Relaxed structures from a DFT study of the Al vacancy on Al/Au-terminated P21/m AuAl(10-1)

They can include metastable forms and reference structures, such as a clean host or a free molecule. Learned potentials proposed many of the starting structures, and made any amorphous part.

A slab (Al35Au40), relaxed in r2SCAN with the first 32 atoms held:
75
Lattice="6.8401 -8.79 0 6.8401 8.79 0 0 0 25" pbc="T T F"
Al 5.985 -4.92 6.5
Al 9.405 -4.92 6.5
Al 5.985 3.87 6.5
Al 9.405 3.87 6.5
Au 5.985 -7.494 6.945
Au 4.275 -3.016 6.887
Au 7.695 -3.016 6.887
Au 11.115 -3.016 6.887
Au 2.565 1.296 6.945
Au 5.985 1.296 6.945
Au 9.405 1.296 6.945
Au 7.695 5.774 6.887
Au 7.695 -5.652 8.509
Au 4.275 3.138 8.509
Au 7.695 3.138 8.509
Au 11.115 3.138 8.509
Au 2.565 -1.34 8.568
Au 5.985 -1.34 8.568
Au 9.405 -1.34 8.568
Au 5.985 7.45 8.568
Al 0.855 0.564 8.954
Al 4.275 0.564 8.954
Al 7.695 0.564 8.954
Al 11.115 0.564 8.954
Al 4.275 -3.246 9.551
Al 7.695 -3.246 9.551
Al 11.115 -3.246 9.551
Al 7.695 5.544 9.551
Al 5.985 -5.518 10.473
Al 2.565 3.272 10.473
Al 5.985 3.272 10.473
Al 9.405 3.272 10.473
Al 2.54 -0.542 11.05
Al 6.008 -0.571 11.083
Al 9.413 -0.571 11.098
Al 12.848 -0.586 11.072
Au 7.676 -7.39 11.366
Au 4.302 1.338 11.409
Au 7.711 1.341 11.442
Au 11.145 1.336 11.43
Au 2.565 -3.124 11.496
Au 5.979 -3.117 11.515
Au 9.421 -3.125 11.535
Au 5.968 5.643 11.526
Au 5.957 -5.688 13.116
Au 11.171 -1.251 13.116
Au 4.2 -1.221 13.069
Au 2.609 3.017 13.083
Au 9.495 3.033 13.121
Au 5.91 3.06 13.124
Au 7.718 7.513 13.112
Au 7.655 -1.285 13.217
Al 7.737 -3.869 13.508
Al 4.29 -3.806 13.549
Al 7.71 4.852 13.456
Al 4.193 4.942 13.645
Al 7.641 -7.598 13.949
Al 4.293 1.173 14.147
Al 7.68 1.183 14.083
Al 11.168 1.147 14.174
Al 2.62 -1.212 15.231
Al 5.845 -1.199 15.159
Al 9.485 -1.226 15.185
Al 6.102 7.773 15.221
Al 9.392 3.787 15.739
Al 6.333 -4.764 15.843
Au 8.685 -3.657 15.786
Au 2.422 1.238 15.822
Al 6.08 3.739 15.752
Au 7.692 5.746 15.835
Au 6.142 -7.311 15.935
Au 9.364 1.239 15.939
Au 4.349 -3.133 15.97
Au 6.041 1.224 15.993
Au 4.559 5.833 15.964

A slab (Al35Au40), relaxed in r2SCAN with the first 32 atoms held:
75
Lattice="6.8401 -8.79 0 6.8401 8.79 0 0 0 25" pbc="T T F"
Al 5.985 -4.92 6.5
Al 9.405 -4.92 6.5
Al 5.985 3.87 6.5
Al 9.405 3.87 6.5
Au 5.985 -7.494 6.945
Au 4.275 -3.016 6.887
Au 7.695 -3.016 6.887
Au 11.115 -3.016 6.887
Au 2.565 1.296 6.945
Au 5.985 1.296 6.945
Au 9.405 1.296 6.945
Au 7.695 5.774 6.887
Au 7.695 -5.652 8.509
Au 4.275 3.138 8.509
Au 7.695 3.138 8.509
Au 11.115 3.138 8.509
Au 2.565 -1.34 8.568
Au 5.985 -1.34 8.568
Au 9.405 -1.34 8.568
Au 5.985 7.45 8.568
Al 0.855 0.564 8.954
Al 4.275 0.564 8.954
Al 7.695 0.564 8.954
Al 11.115 0.564 8.954
Al 4.275 -3.246 9.551
Al 7.695 -3.246 9.551
Al 11.115 -3.246 9.551
Al 7.695 5.544 9.551
Al 5.985 -5.518 10.473
Al 2.565 3.272 10.473
Al 5.985 3.272 10.473
Al 9.405 3.272 10.473
Al 2.565 -0.579 11.087
Al 5.983 -0.563 11.062
Al 9.405 -0.558 11.095
Al 12.827 -0.563 11.062
Au 7.707 -7.441 11.421
Au 4.263 1.35 11.42
Au 7.685 1.362 11.408
Au 11.125 1.366 11.403
Au 2.565 -3.129 11.528
Au 5.981 -3.132 11.511
Au 9.405 -3.117 11.519
Au 5.991 5.658 11.511
Au 5.997 -5.716 13.112
Au 4.338 -1.275 13.111
Au 7.654 -1.245 13.126
Au 11.156 -1.249 13.122
Au 2.563 3.048 13.124
Au 9.405 3.012 13.1
Au 5.975 3.072 13.113
Au 7.632 7.516 13.11
Al 4.226 -3.894 13.546
Al 7.699 -3.857 13.509
Al 4.271 4.93 13.507
Al 7.744 4.897 13.546
Al 7.692 -7.646 14.101
Al 4.275 1.143 14.096
Al 7.578 1.175 14.069
Al 11.238 1.173 14.056
Al 2.563 -1.104 15.111
Al 9.407 -1.117 15.162
Al 5.941 -1.214 15.294
Al 6.026 7.581 15.292
Au 9.416 1.325 15.74
Al 9.407 -4.993 15.802
Al 5.942 -4.892 15.768
Al 6.026 3.894 15.766
Au 4.045 -3.096 15.891
Au 7.759 -3.028 15.888
Au 11.053 -3.028 15.886
Au 2.567 1.305 15.944
Au 7.919 5.695 15.891
Au 6.015 -7.46 15.973
Au 5.944 1.325 15.974

A slab (Al35Au40), relaxed in r2SCAN with the first 32 atoms held:
75
Lattice="6.8401 -8.79 0 6.8401 8.79 0 0 0 25" pbc="T T F"
Al 5.985 -4.92 6.5
Al 9.405 -4.92 6.5
Al 5.985 3.87 6.5
Al 9.405 3.87 6.5
Au 5.985 -7.494 6.945
Au 4.275 -3.016 6.887
Au 7.695 -3.016 6.887
Au 11.115 -3.016 6.887
Au 2.565 1.296 6.945
Au 5.985 1.296 6.945
Au 9.405 1.296 6.945
Au 7.695 5.774 6.887
Au 7.695 -5.652 8.509
Au 4.275 3.138 8.509
Au 7.695 3.138 8.509
Au 11.115 3.138 8.509
Au 2.565 -1.34 8.568
Au 5.985 -1.34 8.568
Au 9.405 -1.34 8.568
Au 5.985 7.45 8.568
Al 0.855 0.564 8.954
Al 4.275 0.564 8.954
Al 7.695 0.564 8.954
Al 11.115 0.564 8.954
Al 4.275 -3.246 9.551
Al 7.695 -3.246 9.551
Al 11.115 -3.246 9.551
Al 7.695 5.544 9.551
Al 5.985 -5.518 10.473
Al 2.565 3.272 10.473
Al 5.985 3.272 10.473
Al 9.405 3.272 10.473
Al 2.565 -0.558 11.095
Al 5.987 -0.563 11.062
Al 9.405 -0.579 11.087
Al 12.823 -0.563 11.062
Au 7.685 -7.425 11.405
Au 7.707 1.35 11.421
Au 11.104 1.35 11.42
Au 4.285 1.363 11.406
Au 2.565 -3.117 11.519
Au 5.99 -3.131 11.511
Au 9.405 -3.129 11.528
Au 5.98 5.658 11.511
Au 5.974 -5.715 13.112
Au 7.633 -1.274 13.111
Au 11.179 -1.274 13.11
Au 4.316 -1.246 13.125
Au 2.566 3.013 13.1
Au 9.406 3.049 13.124
Au 5.995 3.073 13.113
Au 7.654 7.543 13.123
Al 4.271 -3.857 13.508
Al 7.744 -3.893 13.546
Al 4.226 4.897 13.548
Al 7.698 4.931 13.507
Al 7.574 -7.615 14.06
Al 7.695 1.144 14.098
Al 11.118 1.144 14.099
Al 4.393 1.175 14.065
Al 9.408 -1.104 15.111
Al 2.563 -1.115 15.162
Al 6.029 -1.214 15.293
Al 5.947 7.584 15.292
Au 2.561 1.327 15.741
Al 6.027 -4.889 15.768
Al 9.404 3.797 15.803
Al 5.945 3.894 15.767
Au 7.929 -3.098 15.891
Au 10.897 -3.091 15.892
Au 4.21 -3.026 15.887
Au 9.406 1.305 15.943
Au 7.757 5.762 15.887
Au 5.951 -7.457 15.973
Au 6.024 1.326 15.973

A slab (Al35Au40), relaxed in r2SCAN with the first 32 atoms held:
75
Lattice="6.8401 -8.79 0 6.8401 8.79 0 0 0 25" pbc="T T F"
Al 5.985 -4.92 6.5
Al 9.405 -4.92 6.5
Al 5.985 3.87 6.5
Al 9.405 3.87 6.5
Au 5.985 -7.494 6.945
Au 4.275 -3.016 6.887
Au 7.695 -3.016 6.887
Au 11.115 -3.016 6.887
Au 2.565 1.296 6.945
Au 5.985 1.296 6.945
Au 9.405 1.296 6.945
Au 7.695 5.774 6.887
Au 7.695 -5.652 8.509
Au 4.275 3.138 8.509
Au 7.695 3.138 8.509
Au 11.115 3.138 8.509
Au 2.565 -1.34 8.568
Au 5.985 -1.34 8.568
Au 9.405 -1.34 8.568
Au 5.985 7.45 8.568
Al 0.855 0.564 8.954
Al 4.275 0.564 8.954
Al 7.695 0.564 8.954
Al 11.115 0.564 8.954
Al 4.275 -3.246 9.551
Al 7.695 -3.246 9.551
Al 11.115 -3.246 9.551
Al 7.695 5.544 9.551
Al 5.985 -5.518 10.473
Al 2.565 3.272 10.473
Al 5.985 3.272 10.473
Al 9.405 3.272 10.473
Al 2.559 -0.526 11.044
Al 5.972 -0.574 11.104
Al 12.847 -0.58 11.108
Al 9.405 -0.537 11.078
Au 7.686 -7.409 11.427
Au 11.149 1.344 11.436
Au 4.281 1.367 11.437
Au 7.669 1.376 11.398
Au 2.567 -3.116 11.48
Au 5.978 -3.137 11.509
Au 9.407 -3.109 11.491
Au 5.988 5.65 11.519
Au 7.74 -1.278 13.087
Au 4.19 -1.247 13.089
Au 11.064 -1.245 13.109
Au 2.585 3.045 13.141
Au 9.432 3.047 13.087
Au 7.78 7.515 13.093
Au 5.98 -5.755 13.16
Au 5.953 3.038 13.161
Al 7.721 -3.861 13.487
Al 4.292 -3.845 13.459
Al 7.691 4.904 13.453
Al 4.243 4.971 13.498
Al 7.74 1.098 14.021
Al 7.629 -7.657 14.106
Al 4.365 1.138 14.181
Al 11.01 1.099 14.157
Al 5.981 -1.194 15.064
Al 5.993 7.595 15.07
Al 2.565 -1.089 15.271
Al 9.425 3.887 15.653
Al 5.683 -5.155 15.799
Al 9.408 -4.807 15.767
Al 6.298 3.622 15.797
Au 7.346 -3.289 15.888
Au 4.278 -3.005 15.871
Au 2.539 1.422 15.874
Au 4.639 5.488 15.905
Au 7.701 5.771 15.853
Au 6.19 1.149 16.005
Au 12.745 1.167 15.985
Au 9.269 1.439 15.995

A slab (Al35Au40), relaxed in r2SCAN with the first 32 atoms held:
75
Lattice="6.8401 -8.79 0 6.8401 8.79 0 0 0 25" pbc="T T F"
Al 5.985 -4.92 6.5
Al 9.405 -4.92 6.5
Al 5.985 3.87 6.5
Al 9.405 3.87 6.5
Au 5.985 -7.494 6.945
Au 4.275 -3.016 6.887
Au 7.695 -3.016 6.887
Au 11.115 -3.016 6.887
Au 2.565 1.296 6.945
Au 5.985 1.296 6.945
Au 9.405 1.296 6.945
Au 7.695 5.774 6.887
Au 7.695 -5.652 8.509
Au 4.275 3.138 8.509
Au 7.695 3.138 8.509
Au 11.115 3.138 8.509
Au 2.565 -1.34 8.568
Au 5.985 -1.34 8.568
Au 9.405 -1.34 8.568
Au 5.985 7.45 8.568
Al 0.855 0.564 8.954
Al 4.275 0.564 8.954
Al 7.695 0.564 8.954
Al 11.115 0.564 8.954
Al 4.275 -3.246 9.551
Al 7.695 -3.246 9.551
Al 11.115 -3.246 9.551
Al 7.695 5.544 9.551
Al 5.985 -5.518 10.473
Al 2.565 3.272 10.473
Al 5.985 3.272 10.473
Al 9.405 3.272 10.473
Al 9.419 -0.572 11.086
Al 12.843 -0.56 11.078
Al 2.571 -0.548 11.105
Al 5.919 -0.511 11.085
Au 7.692 -7.37 11.378
Au 5.932 -3.085 11.429
Au 7.733 1.369 11.44
Au 2.591 -3.081 11.483
Au 9.45 -3.147 11.523
Au 4.232 1.346 11.451
Au 11.123 1.303 11.456
Au 5.975 5.663 11.532
Au 7.622 -1.366 12.912
Au 5.913 -5.749 13.136
Au 6.029 3.045 13.111
Au 9.659 3.141 13.093
Au 7.745 7.493 13.077
Au 11.146 -1.233 13.197
Au 2.629 3.101 13.165
Al 7.63 -3.908 13.427
Al 4.371 -3.594 13.408
Al 7.796 4.877 13.448
Al 4.346 4.987 13.551
Al 7.722 -7.645 13.956
Au 4.936 -0.979 14.138
Al 6.894 0.778 14.053
Al 10.967 1.145 14.316
Al 4.21 1.424 14.398
Al 9.204 -1.086 14.965
Al 2.491 -1.024 15.211
Al 6.098 7.623 15.204
Al 5.907 -4.891 15.715
Au 8.754 1.322 15.659
Al 6.833 3.207 15.713
Al 9.538 3.699 15.704
Al 9.538 -4.81 15.777
Au 4.064 -3.082 15.829
Au 7.777 -3.071 15.787
Au 6.091 -7.455 15.864
Au 4.993 5.363 15.937
Au 7.833 5.712 15.863
Au 2.176 1.394 16.096
Au 4.634 2.588 16.682

A slab (Al35Au40), relaxed in r2SCAN with the first 32 atoms held:
75
Lattice="6.8401 -8.79 0 6.8401 8.79 0 0 0 25" pbc="T T F"
Al 5.985 -4.92 6.5
Al 9.405 -4.92 6.5
Al 5.985 3.87 6.5
Al 9.405 3.87 6.5
Au 5.985 -7.494 6.945
Au 4.275 -3.016 6.887
Au 7.695 -3.016 6.887
Au 11.115 -3.016 6.887
Au 2.565 1.296 6.945
Au 5.985 1.296 6.945
Au 9.405 1.296 6.945
Au 7.695 5.774 6.887
Au 7.695 -5.652 8.509
Au 4.275 3.138 8.509
Au 7.695 3.138 8.509
Au 11.115 3.138 8.509
Au 2.565 -1.34 8.568
Au 5.985 -1.34 8.568
Au 9.405 -1.34 8.568
Au 5.985 7.45 8.568
Al 0.855 0.564 8.954
Al 4.275 0.564 8.954
Al 7.695 0.564 8.954
Al 11.115 0.564 8.954
Al 4.275 -3.246 9.551
Al 7.695 -3.246 9.551
Al 11.115 -3.246 9.551
Al 7.695 5.544 9.551
Al 5.985 -5.518 10.473
Al 2.565 3.272 10.473
Al 5.985 3.272 10.473
Al 9.405 3.272 10.473
Al 5.918 -0.533 11.041
Al 2.624 -0.621 11.095
Al 9.388 -0.578 11.109
Al 12.844 -0.491 11.05
Au 7.799 -7.435 11.444
Au 7.704 1.327 11.409
Au 4.217 1.396 11.39
Au 11.071 1.396 11.409
Au 2.532 -3.173 11.546
Au 5.99 -3.14 11.465
Au 9.426 -3.114 11.512
Au 5.983 5.699 11.487
Au 6.02 3.118 12.985
Au 7.68 7.568 13.037
Au 6.102 -5.785 13.106
Au 4.42 -1.421 13.129
Au 7.491 -1.209 13.077
Au 11.171 -1.216 13.084
Au 2.653 3.163 13.145
Au 9.193 3.052 13.204
Al 4.281 -4.032 13.43
Al 7.714 -3.778 13.47
Al 4.342 5.071 13.586
Al 7.633 5.073 13.646
Al 4.543 0.975 13.951
Al 11.044 1.181 14.013
Al 7.699 -7.671 14.175
Al 7.451 1.092 14.22
Al 9.318 -1.127 14.937
Al 2.743 -1.001 14.999
Al 6.091 7.645 15.187
Al 6.27 -4.811 15.655
Au 2.824 1.467 15.691
Au 4.07 -3.327 15.801
Au 8.331 -3.293 15.841
Au 5.677 2.274 15.817
Au 5.644 5.13 15.78
Au 5.84 -7.39 15.907
Au 9.346 1.252 15.903
Al 7.951 3.413 16.035
Al 3.439 3.908 15.975
Au 8.194 6.005 16.035
Al 10.808 3.116 16.673
